Relaxed structures from a DFT study of In on Al's site near the interface of amorphous Al2O3 on amorphous InGaZnO4

They can include metastable forms and reference structures, such as a clean host or a free molecule. Learned potentials proposed many of the starting structures, and made any amorphous part.

A periodic cell (Al103Ga40In41O316Zn40), relaxed in HSE06:
540
Lattice="11 11 0 -11 11 0 0 0 25.6374" pbc="T T T"
O -3.418 9.458 0.222
O 7.586 9.464 0.234
O 0.271 9.897 0.226
O 0.255 20.904 0.242
Ga -2.707 3.733 0.32
Ga -2.69 14.745 0.296
In 2.592 3.954 0.504
In 2.585 14.937 0.487
O -5.298 7.184 0.641
O 5.706 7.194 0.642
Zn -4.08 11.226 0.643
Zn 6.867 11.214 0.623
Zn -7.455 11.541 0.666
Zn 3.578 11.524 0.678
In -1.586 9.062 1.049
O -2.019 5.309 1.084
In -0.047 6.121 1.146
In -7.422 7.508 1.051
In 3.587 7.52 1.077
O 1.392 7.694 1.112
Ga -5.301 16.314 1.076
O -2.002 16.315 1.062
Ga 5.686 16.297 1.07
In -0.033 17.122 1.14
O 1.392 18.704 1.104
In -1.593 20.069 1.082
O -5.151 14.223 1.172
O 5.86 14.211 1.177
O 3.847 5.399 1.301
O 3.835 16.389 1.275
O -1.931 2.663 1.629
Zn -0.021 2.876 1.639
O -7.653 9.804 1.578
O 3.341 9.768 1.568
O -7.936 13.203 1.634
O 3.071 13.199 1.627
O -1.919 13.675 1.61
Zn -0.011 13.869 1.606
O 0.398 11.945 1.72
O 0.385 0.944 1.75
Zn -9.53 9.631 1.82
Zn 1.468 9.629 1.819
O 0.916 4.466 2.193
O 5.695 11.282 2.218
O 0.93 15.448 2.168
O -5.174 11.28 2.317
O -1.317 7.516 2.517
O -2.175 10.55 2.48
O -1.333 18.503 2.525
O 8.836 10.507 2.584
Ga -5.174 13.101 2.562
Ga 5.811 13.067 2.558
O -4.617 5.547 2.856
Zn -2.546 5.768 2.943
O -4.596 16.572 2.863
Zn -2.547 16.773 2.912
O -6.696 7.689 3.055
O 4.344 7.705 3.09
Ga -0.611 11.275 3.086
Ga 10.404 11.271 3.139
In 4.331 9.885 3.426
Ga -8.134 13.005 3.433
Ga 2.872 12.994 3.423
Zn -2.156 2.792 3.544
O 0.432 9.712 3.492
In -6.712 9.86 3.456
Zn -2.137 13.85 3.52
O 0.438 20.686 3.496
O 1.113 6.712 3.72
O 1.094 17.682 3.674
O -3.823 13.04 3.813
O 7.156 12.951 3.819
Ga -0.218 7.959 3.941
O 4.625 13.634 3.888
O -6.382 13.66 3.873
Ga 1.378 15.842 3.946
Ga 1.366 4.863 3.972
Zn 5.024 15.636 3.987
Zn -5.981 15.681 3.986
Ga -0.229 18.93 3.95
In -3.606 10.895 4.117
O -8.074 11.33 4.13
O 2.935 11.318 4.105
O -1.705 4.496 4.263
Zn 2.936 7.106 4.29
In -4.973 7.306 4.262
In 6.064 7.353 4.321
In 7.51 10.885 4.294
O -1.707 15.547 4.258
Zn 2.902 18.091 4.251
O 1.661 2.988 4.36
O -4.949 9.362 4.384
O 6.091 9.418 4.386
O 1.669 13.977 4.354
O -0.895 1.418 4.54
O -0.87 12.444 4.481
O 3.227 5.162 4.569
O 3.236 16.155 4.552
O -3.088 6.871 4.972
Zn -9.367 10.14 5.026
Zn 1.652 10.153 5.027
O -7.996 8.8 5.12
O -3.083 17.931 5.085
O 3.016 8.819 5.151
O -2.234 10.059 5.484
Ga -5.285 13.389 5.494
Ga 5.726 13.355 5.521
O -4.819 15.191 5.531
O 6.196 15.159 5.528
Zn 0.118 2.885 5.645
O -0.359 8.096 5.735
O 8.82 10.084 5.711
Zn 0.145 13.93 5.661
O -0.324 19.061 5.738
O 0.847 4.878 5.881
O -4.422 11.855 5.924
O 0.872 15.872 5.857
In -2.748 4.984 5.95
O 6.657 11.888 6.046
In -2.751 16.012 5.96
O -5.909 6.8 6.107
O 5.067 6.829 6.128
In 2.802 15.001 6.346
In 2.785 3.996 6.354
In -2.34 8.21 6.526
In -1.21 11.515 6.484
O -6.854 13.288 6.571
O 4.142 13.29 6.573
Zn 0.297 6.525 6.708
O -10.1 10.693 6.744
O 0.847 10.716 6.721
Zn 0.309 17.49 6.72
In -2.257 19.208 6.695
In 9.849 11.492 6.773
In -7.103 8.248 6.924
In 3.908 8.298 6.957
O -1.25 13.574 7.035
O -1.261 2.583 7.088
Zn -8.239 11.892 7.086
Zn 2.757 11.901 7.118
O 1.497 2.499 7.167
O 1.509 13.511 7.18
O -1.606 6.302 7.349
O -6.812 10.343 7.296
O 4.198 10.383 7.338
Zn -5.368 16.376 7.385
Zn 5.64 16.356 7.375
O -1.565 17.23 7.385
O 1.74 7.679 7.623
In -4.625 10.792 7.648
O 1.8 18.621 7.591
O -3.557 4.426 7.787
O -3.934 8.788 7.762
In 6.443 10.811 7.778
O -3.567 15.414 7.792
O 7.06 8.789 7.854
Ga 0.837 9.294 7.925
Ga 0.858 20.219 7.885
O 3.984 4.464 7.986
O 3.984 15.473 7.992
O -2.559 11.4 8.135
O 8.465 11.411 8.401
In -2.905 13.536 8.491
In 8.071 13.56 8.543
Ga -6.584 13.691 8.538
Ga 4.386 13.698 8.546
O -0.843 19.878 8.494
O -4.914 12.864 8.642
O -0.851 9.064 8.66
O 6.058 12.893 8.662
In 0.248 3.033 8.777
In 0.254 14.003 8.79
Zn -2.443 5.535 8.993
O -6.779 8.281 9.021
Zn -2.429 16.477 9.026
O 4.211 8.309 9.058
O -7.643 12.123 9.081
O 3.323 12.159 9.118
Ga -7.099 10.169 9.19
Ga 3.898 10.206 9.223
O -5.077 6.072 9.279
O 5.903 6.086 9.287
O -9.016 9.72 9.333
O -0.034 1.043 9.383
O 1.986 9.756 9.364
O -0.03 12.088 9.55
O -1.534 3.842 9.635
Zn 2.26 7.577 9.586
In -4.688 8.106 9.591
O -1.549 14.761 9.629
Zn 2.248 18.565 9.578
In 6.308 8.11 9.671
O -5.274 10.329 9.787
O 5.681 10.391 9.876
O 1.631 3.916 10.015
In -1.625 10.91 9.971
Zn -9.33 11.514 10.031
O 1.638 14.902 10.024
Zn 1.67 11.505 10.143
Ga -1.04 18.917 10.089
O -2.686 7.078 10.21
Ga -1.012 7.912 10.152
O -2.682 18.018 10.246
Ga 4.683 5.274 10.368
O 0.476 6.921 10.408
In 9.406 11.204 10.427
O -6.511 14.417 10.36
O 4.492 14.413 10.378
Ga 4.685 16.271 10.358
O 0.464 17.934 10.387
Zn -4.844 12.221 10.524
Zn 6.045 12.332 10.571
O -2.9 12.482 10.578
O 7.972 12.725 10.657
O 3.204 6.406 10.787
O 3.207 17.403 10.764
Ga 2.84 3.035 11.166
Ga 2.834 14.037 11.199
O -1.266 9.37 11.317
O -1.342 20.337 11.289
In 1.18 5.336 11.628
O -8.842 12.412 11.633
In 1.161 16.345 11.603
In -1.833 3.048 11.699
O 2.158 12.427 11.718
In -1.785 13.839 11.701
O -7.564 9.332 11.788
O 3.427 9.344 11.861
O -5.584 5.892 12.029
O 5.412 5.894 12.041
Zn -3.513 6.353 11.97
Ga -6.775 7.474 11.988
Ga 4.232 7.489 12.012
O -5.073 8.412 11.997
O 5.944 8.424 12.002
Zn -3.506 17.215 11.964
O -5.733 12.116 12.191
O -0.037 3.676 12.317
Zn -5.909 10.242 12.303
O 5.242 12.199 12.283
O -0.1 14.76 12.29
O -0.874 1.023 12.407
Zn 5.066 10.297 12.376
O -2.975 15.434 12.352
O 2.785 4.223 12.541
O -2.879 4.64 12.46
O 2.815 15.275 12.527
O -0.878 12.1 12.786
Ga 0.9 1.262 12.94
Ga -1.2 8.93 13.112
Ga 0.941 12.285 13.075
Ga -1.159 19.923 13.091
O -2.691 7.756 13.246
Ga 2.303 9.128 13.335
Ga -8.649 9.19 13.283
O 0.627 19.336 13.285
Zn 4.331 4.829 13.45
O 0.551 8.292 13.425
Zn 4.357 15.848 13.449
O -2.636 18.678 13.354
O 3.245 7.36 13.528
O 3.256 18.388 13.525
O 0.546 5.629 13.649
Ga -5.094 12.869 13.69
Ga 5.983 13.004 13.71
O 7.846 13.2 13.75
O 0.565 16.681 13.655
Ga -4.292 8.436 13.817
Ga 6.715 8.418 13.817
O -3.236 13.12 13.849
O -9.424 10.804 13.865
O 1.532 10.761 13.92
O -5.244 14.65 13.918
O 5.894 14.805 14.025
Al -3.396 14.954 13.996
Al 0.045 4.009 14.113
Al -3.26 4.089 14.086
O -4.728 10.187 14.097
O 6.308 10.184 14.079
Al 0.037 15.059 14.08
O 0.993 13.581 14.321
O 0.755 2.373 14.364
O 9.578 10.074 14.492
O -1.514 9.914 14.609
Al 0.819 18.097 14.561
Al 0.64 6.999 14.652
In -1.707 12.009 14.785
In 9.352 12.156 14.786
O -1.625 15.011 14.847
O -1.592 3.823 14.886
O -3.824 16.448 14.889
O -3.548 5.594 15.075
O 3.104 9.241 15.117
O -7.91 9.251 15.108
O 4.092 5.695 15.344
Al -7.323 7.527 15.336
Al 3.62 7.515 15.337
O -5.264 7.616 15.254
O 5.734 7.624 15.251
O 4.146 16.695 15.332
O -5.702 12.392 15.41
O 5.365 12.444 15.398
O -0.568 18.528 15.53
O -0.799 7.248 15.623
Al -9.054 10.491 15.624
In -2.219 17.407 15.635
Al 1.939 10.445 15.663
Al -4.805 10.901 15.713
Al 6.236 10.921 15.686
O 3.043 3.393 15.794
O 1.954 6.778 15.753
O 3.081 14.403 15.84
O 2.03 17.781 15.754
Al -5.177 5.701 15.862
Al -5.25 16.732 15.915
O 0.668 4.26 16.009
Al -1.16 20.146 16.012
Al 1.374 2.515 16.087
Al 2.437 5.049 16.077
Al -2.354 6.498 16.064
Al -1.177 8.976 16.089
Al 1.387 13.544 16.071
O 0.67 15.288 16.09
Al 2.464 16.053 16.087
O 7.877 11.351 16.217
O 8.204 8.436 16.259
O -3.162 11.259 16.26
O -8.738 12.027 16.316
O 2.213 12.013 16.312
O -2.82 8.238 16.387
O 0.459 9.677 16.387
O -0.52 12.9 16.369
Al -6.429 13.745 16.397
Al 4.607 13.758 16.415
O 0.449 20.84 16.393
O -0.492 1.896 16.531
Al -1.215 3.584 16.706
Al -1.242 14.548 16.674
O -5.469 9.735 16.828
O 5.55 9.757 16.803
O -5.302 15.104 16.798
O 5.744 15.105 16.792
Al 6.587 8.248 16.927
Al -4.493 8.209 16.974
O -2.074 5.167 17.222
O -2.972 13.774 17.241
O -2.117 16.077 17.237
O -7.03 7.674 17.302
O 3.924 7.665 17.286
O 8.069 13.837 17.275
O -4.363 6.384 17.404
O -4.383 17.424 17.373
Al -3.73 4.353 17.648
Al -3.752 15.296 17.633
O -8.268 10.187 17.716
O 2.73 10.175 17.691
O 2.492 5.213 17.849
Al 4.193 9.308 17.827
Al -3.105 12.129 17.793
Al 7.912 12.172 17.785
Al -6.821 9.319 17.867
O -6.714 12.948 17.937
O 4.286 12.936 17.926
O 2.523 16.216 17.858
O 1.532 2.603 18.061
Al 0.985 9.594 18.093
Al 2.627 12.063 18.14
O 1.512 13.58 18.06
Al 0.981 20.618 18.085
Al -8.367 12.069 18.157
Al 2.711 6.878 18.333
Al 2.721 17.887 18.319
O -0.675 3.54 18.514
O -0.693 14.496 18.499
O 1.364 18.964 18.523
Al -0.116 1.807 18.649
O 1.364 7.96 18.576
O -0.818 9.101 18.565
O 6.491 11.552 18.637
Al 1.135 15.319 18.612
O -0.799 20.123 18.583
Al 1.152 4.313 18.675
O -4.262 8.493 18.746
O 6.772 8.516 18.711
O -4.523 11.531 18.663
Al -0.107 12.802 18.715
O -10.123 11.235 18.848
O 0.869 11.212 18.849
O -1.666 11.82 18.765
O 9.324 11.836 18.779
O 0.121 5.761 18.916
O 0.1 16.756 18.855
Al -3.801 17.788 19.131
Al -1.541 5.066 19.235
Al -3.796 6.787 19.183
Al -1.561 16.058 19.184
Al -0.317 18.451 19.25
Al -0.306 7.451 19.295
O -3.569 15.743 19.336
O -2.065 17.837 19.325
O -3.535 4.762 19.357
O -2.057 6.845 19.357
Al -5.889 12.52 19.478
Al 5.117 12.519 19.463
O 4.554 9.35 19.616
O -6.454 9.357 19.645
Al -1.517 10.307 19.666
Al 9.482 10.32 19.667
Al -4.626 9.973 19.811
Al 6.385 9.976 19.781
O 3.455 6.74 19.937
O -7.661 11.904 19.899
O 3.332 11.897 19.881
O 3.45 17.756 19.934
O 1.861 15.258 20.329
O 1.885 4.251 20.361
O -5.06 6.395 20.373
O 5.95 6.406 20.351
O 5.982 13.814 20.447
O 0.451 1.938 20.456
O -3.006 10.183 20.515
O 7.99 10.192 20.508
O 0.455 12.914 20.479
O -5.022 13.809 20.462
Al -6.162 7.776 20.74
Al 4.844 7.775 20.731
Al -10.032 11.219 20.728
Al 0.982 11.193 20.737
Al -4.848 15.637 20.788
Al 6.144 15.63 20.803
O -8.942 9.772 20.855
O 2.074 9.756 20.852
Al 3.759 10.481 20.927
O -5.436 11.363 20.892
O 5.565 11.365 20.865
O -1.235 15.715 20.921
O -1.226 4.711 20.956
O 0.109 7.483 21.018
Al -7.253 10.484 20.951
Al 2.939 16.488 21.041
O 0.112 18.482 20.976
Al 2.956 5.488 21.066
O -0.553 10.372 21.093
O -0.563 21.396 21.098
O 6.192 8.803 21.447
Al 1.304 3.008 21.493
O -4.803 8.795 21.461
Al 1.308 14.02 21.476
O 4.378 4.582 21.645
O 4.36 15.579 21.631
Al 0.059 5.785 21.822
Al 1.668 8.172 21.779
Al -4.406 12.673 21.818
Al 6.598 12.673 21.809
Al 0.048 16.793 21.786
Al 1.654 19.18 21.764
O -7.393 8.249 22.003
O 3.617 8.229 22.006
Al -3.41 9.625 22.14
Al 7.589 9.625 22.126
O 1.817 17.288 22.141
O 1.826 6.284 22.16
O -2.738 13.347 22.242
O 8.261 13.352 22.248
O -3.816 4.86 22.31
O -3.81 15.859 22.302
Al -2.13 4.205 22.401
Al -2.123 15.206 22.377
O -10.004 11.484 22.54
O 1.005 11.455 22.546
O -8.307 13.464 22.517
O 2.686 13.46 22.505
O 0.441 3.983 22.649
O 0.429 14.987 22.625
O 3.862 10.934 22.735
O -7.142 10.939 22.761
Al -0.392 10.235 22.879
Al -6.853 14.376 22.922
Al 4.14 14.374 22.912
Al -0.399 21.251 22.877
O -1.944 9.075 22.989
O 9.051 9.081 22.984
O -4.009 11.111 23.009
O 6.985 11.113 22.99
O -1.217 5.94 23.091
O -5.391 13.402 23.131
O 5.612 13.417 23.11
O -1.217 16.952 23.066
O 0.766 8.85 23.277
Al -8.537 11.859 23.316
Al 2.473 11.852 23.31
O 0.753 19.86 23.269
O 5.043 6.446 23.611
O -5.967 6.457 23.604
Al -6.854 7.921 23.627
Al 4.155 7.907 23.633
Al -4.424 5.76 23.718
Al -5.651 10.84 23.724
Al 5.346 10.829 23.699
Al -4.41 16.758 23.714
Al -1.72 7.462 23.76
Al -1.715 18.469 23.756
Al -2.298 12.724 23.858
Al 8.699 12.728 23.864
O -1.69 3.541 24.205
O -3.417 7.162 24.189
O -5.634 9.135 24.242
O 5.374 9.13 24.235
O -1.01 11.525 24.175
O 9.986 11.529 24.181
O -1.684 14.543 24.19
O -3.41 18.164 24.19
Al 0.098 3.913 24.338
Al 0.103 14.918 24.317
O -6.935 14.481 24.689
O 4.064 14.479 24.676
O 2.839 8.041 24.762
O 2.828 19.058 24.755
Al 1.051 8.383 25.009
O -8.87 11.527 24.97
O 2.157 11.525 24.968
Al -5.282 13.649 25.022
Al 5.717 13.651 25.009
Al 1.036 19.396 25.004
O -4.312 4.607 25.102
O -4.299 15.613 25.106
O 1.006 5.11 25.226
O -0.731 7.653 25.224
Al -4.444 8.216 25.188
Al 6.566 8.219 25.188
O -5.806 11.813 25.215
O 5.185 11.819 25.169
O -3.493 12.957 25.17
O 7.499 12.954 25.171
O 1.006 16.114 25.211
O -0.734 18.662 25.225
O 0.572 13.553 25.319
O 0.553 2.554 25.351
Al 0.424 0.733 25.511
Al 0.445 11.727 25.489
